Relaxed structures from a DFT study of the gas-phase protolysis Co(CH2CHCH2)(CO)3 + N2H4 → Co(NH2NH)(CO)3 + CH3CHCH2

They can include metastable forms and fragments. Learned potentials proposed many of the starting structures.

A free molecule (3 C, 1 Co, 3 H, 2 N and 3 O atoms, singlet), relaxed in ωB97X-D3(BJ):
12
pbc="F F F"
Co 0.057 0.007 0.346
C 1.124 1.353 0.97
O 1.85 2.142 1.358
C -1.239 0.098 1.578
O -2.088 0.16 2.338
C 0.616 -1.664 0.71
O 1.032 -2.7 0.96
N 0.699 0.143 -1.446
H 0.857 -0.786 -1.831
N -0.689 0.338 -1.423
H -0.951 1.275 -1.697
H -1.268 -0.366 -1.862

A free molecule (3 C, 1 Co, 3 H, 2 N and 3 O atoms, triplet), relaxed in ωB97X-D3(BJ):
12
pbc="F F F"
Co 0.512 -0.063 -0.045
C 1.681 1.136 -0.945
O 2.27 1.926 -1.509
C 0.953 -1.695 -0.904
O 1.176 -2.652 -1.472
C 1.368 -0.187 1.642
O 1.853 -0.201 2.669
N -1.127 0.739 -0.255
H -1.621 1.531 -0.646
N -1.965 -0.187 0.43
H -2.436 0.243 1.221
H -2.664 -0.591 -0.186
